Relaxed structures from a DFT study of interstitial O at the Σ5 (310)[001] symmetric tilt grain boundary in θ-CuAl2

They can include metastable forms and reference structures, such as a clean host or a free molecule. Learned potentials proposed many of the starting structures, and made any amorphous part.

A periodic cell (Al112Cu56O), relaxed in r2SCAN with the first 28 atoms held:
169
Lattice="9.5995 0 0 -2.3999 9.4891 0 0 0 26.7024" pbc="T T T"
Cu 1.197 1.057 0
Cu 3.603 1.057 0
Cu 5.996 1.057 0
Cu 8.403 1.057 0
Al 0 3.394 0
Al 4.8 3.394 0
Al 2.4 5.23 0
Al 7.2 5.23 0
Al 0 6.384 0
Al 4.8 6.384 0
Al 2.4 8.301 0
Al 7.2 8.301 0
Al 0 8.804 1.514
Al 4.8 8.804 1.514
Al 2.4 2.554 1.641
Al 7.2 2.554 1.641
Cu -1.173 4.744 1.987
Cu 1.174 4.744 1.987
Cu 3.627 4.744 1.987
Cu 5.973 4.744 1.987
Cu -1.173 4.744 24.716
Cu 1.174 4.744 24.716
Cu 3.627 4.744 24.716
Cu 5.973 4.744 24.716
Al 2.4 2.554 25.062
Al 7.2 2.554 25.062
Al 0 8.804 25.188
Al 4.8 8.804 25.188
Al 0.001 0.727 2.247
Al 4.8 0.73 2.242
Al 2.402 6.945 2.272
Al 7.199 6.944 2.273
Al -0.006 3.113 3.514
Al 4.798 3.113 3.511
Al -0.002 6.301 3.611
Al 4.8 6.298 3.622
Cu -1.199 8.553 3.79
Cu 1.193 8.559 3.779
Cu 3.606 8.559 3.784
Cu 5.993 8.556 3.786
Al 2.394 1.305 4.065
Al 7.203 1.306 4.067
Al 2.399 4.49 4.207
Al 7.199 4.497 4.213
Al 4.794 0.614 5.419
Al 2.394 6.93 5.361
Al 7.186 6.929 5.389
Al -0.008 0.588 5.451
Cu 1.191 2.819 5.727
Cu 3.592 2.838 5.726
Cu 5.997 2.834 5.725
Cu 8.388 2.822 5.733
Al -0.024 5.062 5.987
Al 4.786 5.083 6.013
Al -0.01 8.282 6.039
Al 4.787 8.279 6.051
Al 2.393 1.194 7.28
Al 7.173 1.197 7.302
Al 2.383 4.401 7.33
Al 7.178 4.407 7.344
Cu 1.175 6.627 7.559
Cu -1.213 6.65 7.639
Cu 3.566 6.672 7.638
Cu 5.975 6.653 7.627
Al 2.402 8.932 7.798
Al 7.154 8.887 7.874
Al -0.013 2.486 7.956
Al 4.793 2.562 7.957
Al -0.059 4.89 9.092
Al 4.791 4.986 9.138
Al 0.033 8.241 9.135
Al 4.772 8.163 9.29
Cu 3.572 0.986 9.536
Cu 1.187 0.881 9.571
Cu 5.964 0.892 9.566
Cu 8.36 0.905 9.571
Al 2.367 3.183 9.72
Al 7.169 3.171 9.744
Al 2.31 6.213 9.764
Al 7.169 6.374 9.847
O 1.165 7.544 10.531
Al -0.04 2.497 11.081
Al 4.769 2.548 11.097
Al 7.161 8.751 11.122
Al 2.316 8.913 11.188
Cu 1.197 4.637 11.41
Cu 6.003 4.731 11.377
Cu 3.535 4.777 11.361
Cu 8.36 4.767 11.358
Al 4.781 6.939 11.722
Al 7.171 0.715 11.859
Al 2.334 0.796 11.892
Al 0.009 6.855 11.881
Cu -1.234 8.432 13.339
Cu 3.541 8.428 13.338
Al -0.048 1.183 13.384
Al 4.764 1.212 13.394
Al 2.373 3.123 13.442
Al 7.113 3.11 13.402
Al -0.059 4.181 13.373
Al 4.75 4.32 13.363
Al 2.364 6.09 13.407
Al 7.145 6.093 13.374
Cu 5.96 8.439 13.358
Cu 1.156 8.472 13.449
Al 2.358 0.698 14.906
Al 7.158 0.671 14.884
Al -0.065 6.935 15.027
Al 4.751 6.947 14.994
Cu 8.326 4.736 15.349
Cu 1.174 4.751 15.356
Cu 3.523 4.754 15.362
Cu 5.98 4.76 15.36
Al 2.371 8.767 15.636
Al 7.161 8.756 15.606
Al -0.031 2.54 15.653
Al 4.762 2.561 15.651
Al 2.359 6.372 16.891
Al 7.17 6.373 16.886
Al 2.355 3.189 16.988
Al 7.158 3.19 16.988
Cu 1.172 0.921 17.159
Cu 3.564 0.938 17.174
Cu 5.971 0.931 17.156
Cu 8.362 0.928 17.157
Al 4.769 8.183 17.44
Al -0.029 8.188 17.46
Al -0.038 4.99 17.585
Al 4.761 4.998 17.584
Al -0.018 2.553 18.743
Al 4.782 2.565 18.746
Al 2.372 8.894 18.83
Al 7.17 8.893 18.832
Cu -1.226 6.658 19.1
Cu 1.173 6.655 19.104
Cu 3.575 6.663 19.101
Cu 5.971 6.66 19.097
Al 2.379 1.201 19.423
Al 7.176 1.201 19.416
Al 2.383 4.413 19.366
Al 7.181 4.413 19.366
Al -0.021 5.076 20.71
Al 4.78 5.077 20.709
Al -0.016 8.289 20.659
Al 4.785 8.293 20.659
Cu 1.191 2.834 20.978
Cu 3.589 2.83 20.977
Cu 5.992 2.835 20.978
Cu 8.389 2.829 20.976
Al -0.003 0.596 21.248
Al 4.796 0.599 21.247
Al 2.386 6.936 21.335
Al 7.182 6.936 21.333
Al 2.4 4.497 22.491
Al 7.195 4.498 22.491
Al 2.393 1.307 22.63
Al 7.193 1.305 22.628
Cu -1.198 8.562 22.919
Cu 1.192 8.564 22.918
Cu 3.601 8.562 22.918
Cu 5.992 8.564 22.919
Al -0.001 6.305 23.089
Al 4.8 6.304 23.087
Al -0.004 3.115 23.19
Al 4.796 3.116 23.19
Al 2.398 6.947 24.431
Al 7.198 6.946 24.432
Al -0.001 0.727 24.46
Al 4.801 0.727 24.459

A periodic cell (Al112Cu56O), relaxed in r2SCAN with the first 28 atoms held:
169
Lattice="9.5995 0 0 -2.3999 9.4891 0 0 0 26.7024" pbc="T T T"
Cu 1.197 1.057 0
Cu 3.603 1.057 0
Cu 5.996 1.057 0
Cu 8.403 1.057 0
Al 0 3.394 0
Al 4.8 3.394 0
Al 2.4 5.23 0
Al 7.2 5.23 0
Al 0 6.384 0
Al 4.8 6.384 0
Al 2.4 8.301 0
Al 7.2 8.301 0
Al 0 8.804 1.514
Al 4.8 8.804 1.514
Al 2.4 2.554 1.641
Al 7.2 2.554 1.641
Cu -1.173 4.744 1.987
Cu 1.174 4.744 1.987
Cu 3.627 4.744 1.987
Cu 5.973 4.744 1.987
Cu -1.173 4.744 24.716
Cu 1.174 4.744 24.716
Cu 3.627 4.744 24.716
Cu 5.973 4.744 24.716
Al 2.4 2.554 25.062
Al 7.2 2.554 25.062
Al 0 8.804 25.188
Al 4.8 8.804 25.188
Al 0.002 0.73 2.244
Al 4.8 0.729 2.248
Al 7.202 6.949 2.276
Al 2.397 6.95 2.275
Al -0.003 3.115 3.522
Al 4.795 3.117 3.523
Al -0.001 6.304 3.617
Al 4.797 6.305 3.616
Cu -1.196 8.567 3.792
Cu 1.193 8.564 3.798
Cu 3.601 8.561 3.789
Cu 5.994 8.566 3.789
Al 2.401 1.312 4.079
Al 7.197 1.307 4.079
Al 2.397 4.496 4.221
Al 7.199 4.502 4.216
Al 2.387 6.934 5.383
Al 7.191 6.938 5.376
Al -0.004 0.593 5.467
Al 4.795 0.595 5.469
Cu 1.195 2.829 5.743
Cu 3.59 2.827 5.745
Cu 5.994 2.834 5.733
Cu 8.392 2.832 5.735
Al -0.004 5.079 6.002
Al 4.781 5.077 6.001
Al 4.788 8.284 6.046
Al -0.01 8.294 6.064
Al 2.385 1.204 7.329
Al 7.178 1.196 7.283
Al 7.186 4.415 7.337
Al 2.387 4.406 7.36
Cu -1.215 6.654 7.612
Cu 1.182 6.651 7.63
Cu 3.579 6.66 7.619
Cu 5.98 6.655 7.608
Al 2.359 8.898 7.895
Al 7.187 8.889 7.893
Al -0.015 2.549 7.973
Al 4.779 2.552 7.975
Al 4.763 4.998 9.131
Al -0.013 4.989 9.15
Al -0.028 8.178 9.273
Al 4.769 8.184 9.251
Cu 5.97 0.918 9.526
Cu 8.357 0.918 9.53
Cu 1.174 0.928 9.598
Cu 3.561 0.952 9.627
Al 7.182 3.193 9.71
Al 2.371 3.19 9.75
Al 7.185 6.384 9.816
Al 2.37 6.372 9.852
Al -0.081 2.52 11.055
Al 4.871 2.571 11.076
Al 2.315 8.771 11.118
Al 7.11 8.763 11.111
Cu 6.006 4.784 11.33
Cu 1.184 4.71 11.415
Cu 3.539 4.732 11.369
Cu 8.341 4.743 11.357
Al -0.064 6.916 11.688
Al 4.72 6.963 11.679
Al 2.292 0.571 11.849
Al 7.099 0.643 11.787
Al 7.024 3.049 13.341
Al 2.335 6.2 13.35
Al -0.295 1.164 13.354
Al 4.712 1.207 13.353
O 2.64 1.712 13.356
Al 2.403 3.496 13.354
Al -0.131 4.07 13.354
Al 4.819 4.491 13.353
Al 7.177 6.082 13.351
Cu -1.306 8.399 13.354
Cu 1.118 8.36 13.352
Cu 5.904 8.395 13.352
Cu 3.51 8.456 13.353
Al 2.287 0.568 14.858
Al 7.095 0.645 14.915
Al -0.066 6.917 15.019
Al 4.718 6.963 15.027
Cu 1.183 4.713 15.29
Cu 3.537 4.735 15.337
Cu 8.338 4.749 15.347
Cu 6.004 4.787 15.378
Al 4.867 2.574 15.634
Al 2.31 8.776 15.588
Al 7.105 8.766 15.595
Al -0.083 2.525 15.651
Al 2.364 6.373 16.853
Al 7.183 6.385 16.892
Al 2.364 3.19 16.955
Al 7.178 3.196 16.999
Cu 1.169 0.929 17.105
Cu 3.556 0.952 17.079
Cu 5.965 0.919 17.179
Cu 8.352 0.923 17.172
Al -0.03 8.181 17.434
Al 4.77 8.189 17.453
Al -0.018 4.994 17.555
Al 4.764 4.999 17.576
Al -0.017 2.552 18.73
Al 4.775 2.553 18.728
Al 2.35 8.9 18.812
Al 7.18 8.892 18.811
Cu -1.217 6.658 19.095
Cu 1.179 6.651 19.076
Cu 3.576 6.663 19.086
Cu 5.976 6.658 19.098
Al 2.387 4.408 19.343
Al 2.38 1.203 19.376
Al 7.175 1.197 19.421
Al 7.184 4.419 19.369
Al -0.01 8.296 20.639
Al -0.01 5.081 20.705
Al 4.777 5.079 20.705
Al 4.788 8.287 20.657
Cu 1.193 2.83 20.959
Cu 3.588 2.826 20.957
Cu 5.992 2.837 20.97
Cu 8.389 2.833 20.966
Al -0.006 0.595 21.235
Al 4.793 0.596 21.234
Al 2.382 6.936 21.321
Al 7.186 6.938 21.329
Al 2.398 4.497 22.481
Al 7.198 4.501 22.488
Al 2.395 1.311 22.623
Al 7.192 1.308 22.622
Cu -1.197 8.567 22.909
Cu 1.191 8.565 22.908
Cu 3.6 8.562 22.913
Cu 5.992 8.567 22.916
Al 0 6.304 23.084
Al 4.799 6.306 23.086
Al -0.004 3.119 23.179
Al 4.794 3.12 23.179
Al 2.396 6.949 24.427
Al 7.199 6.947 24.426
Al 0.002 0.73 24.457
Al 4.8 0.727 24.455

A periodic cell (Al112Cu56O), relaxed in r2SCAN with the first 28 atoms held:
169
Lattice="9.5995 0 0 -2.3999 9.4891 0 0 0 26.7024" pbc="T T T"
Cu 1.197 1.057 0
Cu 3.603 1.057 0
Cu 5.996 1.057 0
Cu 8.403 1.057 0
Al 0 3.394 0
Al 4.8 3.394 0
Al 2.4 5.23 0
Al 7.2 5.23 0
Al 0 6.384 0
Al 4.8 6.384 0
Al 2.4 8.301 0
Al 7.2 8.301 0
Al 0 8.804 1.514
Al 4.8 8.804 1.514
Al 2.4 2.554 1.641
Al 7.2 2.554 1.641
Cu -1.173 4.744 1.987
Cu 1.174 4.744 1.987
Cu 3.627 4.744 1.987
Cu 5.973 4.744 1.987
Cu -1.173 4.744 24.716
Cu 1.174 4.744 24.716
Cu 3.627 4.744 24.716
Cu 5.973 4.744 24.716
Al 2.4 2.554 25.062
Al 7.2 2.554 25.062
Al 0 8.804 25.188
Al 4.8 8.804 25.188
Al -0.001 0.742 2.239
Al 4.796 0.742 2.238
Al 2.394 6.955 2.272
Al 7.193 6.954 2.273
Al -0.014 3.124 3.517
Al 4.788 3.121 3.52
Al -0.007 6.32 3.606
Al 4.792 6.322 3.604
Cu -1.207 8.579 3.779
Cu 1.185 8.587 3.781
Cu 3.592 8.584 3.782
Cu 5.984 8.584 3.782
Al 2.385 1.327 4.078
Al 7.184 1.327 4.082
Al 2.388 4.516 4.211
Al 7.191 4.519 4.214
Al -0.017 0.624 5.447
Al 2.373 6.961 5.351
Al 7.171 6.964 5.367
Al 4.782 0.62 5.465
Cu 1.174 2.859 5.726
Cu 3.575 2.857 5.727
Cu 5.979 2.859 5.738
Cu 8.372 2.855 5.733
Al -0.038 5.105 5.989
Al 4.774 5.112 5.988
Al -0.03 8.329 6.033
Al 4.778 8.341 6.035
Al 2.365 1.235 7.294
Al 7.153 1.234 7.315
Al 7.174 4.449 7.346
Al 2.366 4.467 7.3
Cu -1.239 6.699 7.6
Cu 1.154 6.707 7.578
Cu 3.561 6.723 7.57
Cu 5.96 6.706 7.592
Al 2.349 8.95 7.909
Al 7.15 8.937 7.863
Al -0.041 2.588 7.959
Al 4.757 2.587 7.958
Al -0.03 5.035 9.114
Al 4.778 5.052 9.066
Al -0.055 8.208 9.247
Al 4.747 8.249 9.228
Cu 1.145 0.947 9.534
Cu 3.538 0.978 9.585
Cu 5.949 1.002 9.619
Cu 8.344 0.975 9.567
Al 7.186 3.237 9.744
Al 2.342 3.263 9.662
Al 7.171 6.374 9.806
Al 2.339 6.495 9.763
Al 4.68 2.713 10.939
Al -0.008 2.571 11.043
Al 7.082 8.74 11.075
Al 2.415 8.805 11.126
Cu 3.58 4.989 11.213
Cu 1.236 4.794 11.304
Cu 6.019 4.779 11.349
Cu 8.382 4.771 11.393
Al 2.307 0.329 11.695
Al 0.009 6.924 11.696
Al 4.86 7.025 11.691
Al 7.197 0.753 11.892
O 4.003 2.535 12.701
Al 0.116 1.168 13.342
Al 7.219 3.189 13.328
Al 0.131 4.082 13.309
Al 4.724 4.309 13.272
Al 2.41 6.027 13.321
Al 7.189 6.096 13.352
Cu -1.224 8.343 13.38
Cu 1.213 8.389 13.367
Cu 3.601 8.395 13.384
Cu 5.995 8.481 13.376
Al 4.828 1.096 13.53
Al 2.464 2.865 13.872
Al 7.196 0.673 14.917
Al 2.406 0.47 14.991
Al 0.015 6.87 15.005
Al 4.819 6.903 15.016
Cu 3.58 4.691 15.34
Cu 6.027 4.673 15.28
Cu 8.382 4.667 15.27
Cu 1.217 4.686 15.359
Al 7.171 8.709 15.629
Al -0.022 2.468 15.659
Al 2.417 8.68 15.67
Al 4.808 2.507 15.783
Al 2.398 6.295 16.886
Al 7.197 6.3 16.852
Al 2.379 3.12 17.006
Al 7.21 3.152 16.982
Cu 3.587 0.843 17.235
Cu 1.189 0.865 17.185
Cu 5.999 0.865 17.209
Cu 8.381 0.876 17.181
Al -0.006 8.109 17.445
Al 4.793 8.129 17.447
Al -0.022 4.943 17.564
Al 4.802 4.946 17.556
Al -0.007 2.511 18.754
Al 4.795 2.514 18.756
Al 7.189 8.832 18.843
Al 2.392 8.824 18.866
Cu -1.207 6.604 19.089
Cu 1.191 6.595 19.102
Cu 3.595 6.6 19.097
Cu 5.991 6.603 19.08
Al 7.197 1.161 19.44
Al 2.396 4.365 19.372
Al 7.198 4.367 19.358
Al 2.387 1.152 19.451
Al -0.008 5.038 20.71
Al 4.798 5.044 20.713
Al -0.003 8.236 20.661
Al 4.798 8.243 20.653
Cu 1.199 2.8 20.987
Cu 3.599 2.8 20.982
Cu 6 2.804 20.983
Cu 8.397 2.801 20.983
Al 0.001 0.566 21.245
Al 4.803 0.57 21.259
Al 2.397 6.911 21.331
Al 7.192 6.904 21.326
Al 2.401 4.474 22.494
Al 7.202 4.476 22.494
Al 2.4 1.282 22.638
Al 7.203 1.286 22.64
Cu -1.193 8.541 22.916
Cu 1.199 8.541 22.925
Cu 3.609 8.542 22.917
Cu 5.998 8.543 22.917
Al 0.006 6.287 23.084
Al 4.806 6.288 23.082
Al -0.002 3.107 23.196
Al 4.801 3.108 23.195
Al 2.404 6.939 24.437
Al 7.201 6.939 24.435
Al 0.003 0.715 24.458
Al 4.803 0.715 24.457

A periodic cell (Al112Cu56O), relaxed in r2SCAN with the first 28 atoms held:
169
Lattice="9.5995 0 0 -2.3999 9.4891 0 0 0 26.7024" pbc="T T T"
Cu 1.197 1.057 0
Cu 3.603 1.057 0
Cu 5.996 1.057 0
Cu 8.403 1.057 0
Al 0 3.394 0
Al 4.8 3.394 0
Al 2.4 5.23 0
Al 7.2 5.23 0
Al 0 6.384 0
Al 4.8 6.384 0
Al 2.4 8.301 0
Al 7.2 8.301 0
Al 0 8.804 1.514
Al 4.8 8.804 1.514
Al 2.4 2.554 1.641
Al 7.2 2.554 1.641
Cu -1.173 4.744 1.987
Cu 1.174 4.744 1.987
Cu 3.627 4.744 1.987
Cu 5.973 4.744 1.987
Cu -1.173 4.744 24.716
Cu 1.174 4.744 24.716
Cu 3.627 4.744 24.716
Cu 5.973 4.744 24.716
Al 2.4 2.554 25.062
Al 7.2 2.554 25.062
Al 0 8.804 25.188
Al 4.8 8.804 25.188
Al 0.003 0.727 2.245
Al 4.803 0.726 2.245
Al 2.402 6.945 2.275
Al 7.199 6.947 2.273
Al -0.002 3.115 3.514
Al 4.797 3.112 3.512
Al -0.004 6.299 3.619
Al 4.797 6.297 3.622
Cu -1.197 8.556 3.788
Cu 1.194 8.558 3.791
Cu 3.603 8.556 3.793
Cu 5.993 8.558 3.791
Al 2.397 1.303 4.073
Al 7.199 1.305 4.072
Al 2.398 4.496 4.214
Al 7.199 4.497 4.213
Al 2.39 6.931 5.391
Al 7.19 6.928 5.385
Al -0.002 0.594 5.452
Al 4.794 0.593 5.458
Cu 1.192 2.83 5.723
Cu 3.592 2.826 5.725
Cu 5.995 2.829 5.723
Cu 8.391 2.828 5.732
Al -0.017 5.075 6.002
Al 4.784 5.076 6.008
Al -0.012 8.269 6.05
Al 4.788 8.273 6.055
Al 2.375 1.189 7.275
Al 7.186 1.189 7.277
Al 2.379 4.405 7.335
Al 7.182 4.409 7.342
Cu 1.18 6.641 7.626
Cu 3.58 6.648 7.644
Cu -1.223 6.652 7.623
Cu 5.971 6.652 7.629
Al 4.786 2.535 7.948
Al 2.383 8.871 7.873
Al 7.167 8.884 7.869
Al -0.019 2.549 7.962
Al -0.034 4.988 9.139
Al 4.78 4.966 9.134
Al -0.029 8.156 9.281
Al 4.765 8.15 9.339
Cu 1.165 0.899 9.537
Cu 3.559 0.899 9.516
Cu 5.977 0.908 9.518
Cu 8.361 0.915 9.537
Al 2.342 3.143 9.688
Al 7.161 3.181 9.724
Al 7.165 6.361 9.841
Al 2.383 6.367 9.87
Al -0.037 2.528 11.047
Al 4.782 2.493 11.017
Al 7.149 8.75 11.101
Al 2.335 8.814 11.095
Cu 3.532 4.609 11.289
Cu 1.18 4.727 11.36
Cu 5.975 4.72 11.389
Cu 8.327 4.742 11.366
Al -0.041 6.95 11.715
Al 2.332 0.693 11.802
Al 7.184 0.723 11.795
Al 4.793 6.882 11.809
Al -0.026 1.222 13.354
Al 4.652 1.258 13.356
Al 2.327 3.1 13.354
Al 7.154 3.09 13.356
Al 4.74 4.092 13.354
Al -0.075 4.171 13.355
Al 2.072 5.98 13.355
Al 7.152 6.116 13.351
O 3.732 6.654 13.351
Cu -1.245 8.454 13.355
Cu 1.139 8.475 13.354
Cu 5.989 8.517 13.352
Cu 3.541 8.728 13.355
Al 2.33 0.69 14.906
Al 7.182 0.724 14.912
Al 4.789 6.881 14.897
Al -0.041 6.945 14.991
Cu 1.176 4.726 15.349
Cu 5.972 4.72 15.321
Cu 8.323 4.744 15.34
Cu 3.528 4.609 15.417
Al 2.334 8.812 15.614
Al 7.143 8.751 15.608
Al -0.042 2.529 15.66
Al 4.777 2.494 15.695
Al 2.38 6.362 16.838
Al 7.16 6.357 16.869
Al 2.339 3.141 17.022
Al 7.157 3.181 16.986
Cu 1.161 0.898 17.167
Cu 3.555 0.897 17.19
Cu 5.973 0.906 17.188
Cu 8.356 0.914 17.171
Al -0.031 8.156 17.424
Al 4.768 8.15 17.371
Al -0.04 4.988 17.569
Al 4.776 4.961 17.576
Al -0.024 2.549 18.743
Al 4.781 2.534 18.757
Al 2.375 8.868 18.831
Al 7.159 8.884 18.84
Cu 1.176 6.638 19.081
Cu 3.577 6.646 19.063
Cu 5.968 6.649 19.079
Cu -1.226 6.653 19.085
Al 2.371 1.189 19.429
Al 7.183 1.186 19.431
Al 2.379 4.403 19.37
Al 7.18 4.409 19.365
Al -0.024 5.072 20.702
Al 4.778 5.071 20.696
Al -0.015 8.269 20.655
Al 4.788 8.269 20.652
Cu 1.188 2.829 20.982
Cu 3.587 2.822 20.979
Cu 5.991 2.827 20.981
Cu 8.387 2.826 20.973
Al 4.794 0.591 21.245
Al -0.007 0.593 21.254
Al 2.388 6.927 21.316
Al 7.186 6.926 21.323
Al 2.399 4.495 22.488
Al 7.198 4.495 22.489
Al 2.391 1.299 22.631
Al 7.193 1.3 22.631
Cu -1.197 8.555 22.916
Cu 1.194 8.557 22.915
Cu 3.602 8.554 22.909
Cu 5.993 8.556 22.917
Al -0.002 6.299 23.083
Al 4.8 6.297 23.079
Al -0.006 3.114 23.189
Al 4.796 3.113 23.192
Al 2.401 6.946 24.429
Al 7.198 6.946 24.432
Al 0.002 0.724 24.458
Al 4.804 0.72 24.457

A periodic cell (Al112Cu56O), relaxed in r2SCAN with the first 28 atoms held:
169
Lattice="9.5995 0 0 -2.3999 9.4891 0 0 0 26.7024" pbc="T T T"
Cu 1.197 1.057 0
Cu 3.603 1.057 0
Cu 5.996 1.057 0
Cu 8.403 1.057 0
Al 0 3.394 0
Al 4.8 3.394 0
Al 2.4 5.23 0
Al 7.2 5.23 0
Al 0 6.384 0
Al 4.8 6.384 0
Al 2.4 8.301 0
Al 7.2 8.301 0
Al 0 8.804 1.514
Al 4.8 8.804 1.514
Al 2.4 2.554 1.641
Al 7.2 2.554 1.641
Cu -1.173 4.744 1.987
Cu 1.174 4.744 1.987
Cu 3.627 4.744 1.987
Cu 5.973 4.744 1.987
Cu -1.173 4.744 24.716
Cu 1.174 4.744 24.716
Cu 3.627 4.744 24.716
Cu 5.973 4.744 24.716
Al 2.4 2.554 25.062
Al 7.2 2.554 25.062
Al 0 8.804 25.188
Al 4.8 8.804 25.188
Al 0.004 0.725 2.242
Al 4.8 0.726 2.242
Al 2.403 6.946 2.271
Al 7.205 6.946 2.269
Al -0.001 3.11 3.509
Al 4.798 3.112 3.51
Al 0.001 6.301 3.614
Al 4.801 6.3 3.613
Cu -1.194 8.557 3.785
Cu 1.198 8.558 3.78
Cu 3.607 8.559 3.785
Cu 5.996 8.558 3.783
Al 2.404 1.301 4.07
Al 7.203 1.301 4.071
Al 2.4 4.492 4.209
Al 7.201 4.49 4.21
Al 4.797 0.591 5.45
Al 2.394 6.932 5.369
Al 7.196 6.927 5.369
Al 0 0.587 5.454
Cu 1.197 2.826 5.721
Cu 3.596 2.826 5.722
Cu 5.998 2.826 5.725
Cu 8.395 2.822 5.724
Al -0.011 5.066 5.992
Al 4.795 5.068 5.992
Al -0.005 8.27 6.038
Al 4.796 8.28 6.043
Al 2.393 1.185 7.266
Al 7.185 1.191 7.28
Al 2.392 4.399 7.335
Al 7.193 4.393 7.347
Cu -1.209 6.636 7.608
Cu 1.186 6.638 7.598
Cu 3.588 6.643 7.598
Cu 5.989 6.643 7.601
Al 2.386 8.875 7.86
Al 7.192 8.87 7.865
Al -0.01 2.544 7.951
Al 4.791 2.547 7.957
Al -0.021 4.975 9.133
Al 4.789 4.986 9.119
Al 4.78 8.181 9.224
Al -0.015 8.162 9.256
Cu 1.191 0.909 9.516
Cu 3.591 0.908 9.508
Cu 5.986 0.919 9.547
Cu 8.378 0.908 9.521
Al 2.384 3.163 9.713
Al 7.186 3.173 9.739
Al 2.379 6.348 9.81
Al 7.2 6.366 9.823
Al -0.017 2.509 11.013
Al 4.782 2.543 11.083
Al 2.401 8.724 11.07
Al 7.191 8.749 11.083
Cu 3.554 4.734 11.328
Cu 6.023 4.753 11.33
Cu 1.193 4.728 11.358
Cu 8.368 4.716 11.41
Al 4.805 6.988 11.645
Al 2.391 0.591 11.727
Al -0.015 6.92 11.685
Al 7.216 0.679 11.794
Al 2.567 3.074 13.078
Al 4.827 1.101 13.254
Al 0.05 1.183 13.335
Al 7.013 3.165 13.322
Al 7.235 6.123 13.344
Cu 1.209 8.363 13.346
Cu 3.596 8.415 13.347
Cu 6.002 8.479 13.344
Al 0.029 3.98 13.359
Al 4.776 4.757 13.351
Al 2.323 6.062 13.363
Cu -1.194 8.439 13.356
O 3.559 1.976 14.326
Al 7.183 0.729 14.837
Al 2.433 0.542 14.961
Al -0.018 6.911 15.017
Al 4.827 7.019 15.052
Cu 1.2 4.719 15.333
Cu 8.348 4.731 15.288
Cu 5.99 4.709 15.356
Cu 3.544 4.863 15.411
Al 2.396 8.707 15.635
Al 7.158 8.755 15.61
Al -0.032 2.524 15.661
Al 4.659 2.638 15.745
Al 7.167 6.35 16.874
Al 2.329 6.379 16.924
Al 7.178 3.197 16.983
Cu 1.174 0.928 17.145
Cu 8.349 0.93 17.139
Cu 5.947 0.957 17.1
Al 2.317 3.23 17.062
Cu 3.557 0.906 17.223
Al -0.034 8.17 17.446
Al 4.755 8.22 17.49
Al -0.048 4.991 17.565
Al 4.758 5.011 17.605
Al -0.033 2.547 18.744
Al 4.761 2.562 18.748
Al 2.357 8.891 18.839
Al 7.164 8.901 18.824
Cu -1.237 6.664 19.094
Cu 1.154 6.651 19.12
Cu 3.564 6.673 19.118
Cu 5.964 6.664 19.097
Al 2.362 1.194 19.439
Al 7.157 1.205 19.395
Al 2.371 4.432 19.41
Al 7.175 4.417 19.363
Al -0.04 5.074 20.714
Al 4.776 5.085 20.718
Al -0.024 8.28 20.671
Al 4.777 8.303 20.66
Cu 1.177 2.832 20.986
Cu 3.578 2.831 20.985
Cu 5.981 2.835 20.968
Cu 8.376 2.826 20.972
Al -0.014 0.595 21.243
Al 4.785 0.599 21.255
Al 2.378 6.938 21.347
Al 7.171 6.935 21.333
Al 2.392 4.498 22.494
Al 7.193 4.499 22.489
Al 2.383 1.304 22.631
Al 7.185 1.308 22.626
Cu -1.205 8.561 22.92
Cu 1.187 8.564 22.93
Cu 3.596 8.566 22.917
Cu 5.987 8.567 22.919
Al -0.004 6.304 23.088
Al 4.798 6.308 23.091
Al -0.015 3.117 23.191
Al 4.794 3.118 23.188
Al 2.402 6.947 24.433
Al 7.192 6.946 24.431
Al -0.001 0.729 24.462
Al 4.8 0.728 24.462
